Relaxed structures: Cu3Sb with Ni on 4 of 18 Cu sites and Al on 1 of 6 Sb sites

The cell and atoms relaxed within their starting symmetry. The learned potential PET-MAD chose the sites of any additives.

The crystal (AlCu14Ni4Sb5), relaxed in r2SCAN:
24
Lattice="6.3445 0.0888 -0.1439 2.8253 6.2978 0.0086 0.6994 1.4512 8.2134" pbc="T T T"
Cu 5.807 1.557 0.188
Cu 6.687 6.089 0.392
Sb 4.023 5.773 0.89
Cu 1.924 4.078 1.191
Cu 5.882 3.828 1.662
Sb 3.756 2.111 1.79
Cu 1.124 1.852 2.318
Cu 8.347 6.368 2.393
Cu 5.89 6.012 2.904
Cu 3.807 4.352 3.305
Al 7.582 4.155 3.605
Cu 5.599 2.492 3.758
Ni 2.903 2.129 4.218
Sb 3.922 6.666 4.665
Cu 7.471 6.544 4.76
Ni 5.632 4.755 5.109
Ni 2.793 4.578 5.649
Cu 7.34 2.862 5.803
Sb 4.521 2.668 6.144
Ni 5.493 7.237 6.631
Cu 9.26 7.016 6.973
Sb 7.206 5.271 7.116
Cu 4.503 4.985 7.54
Cu 2.611 3.272 7.949
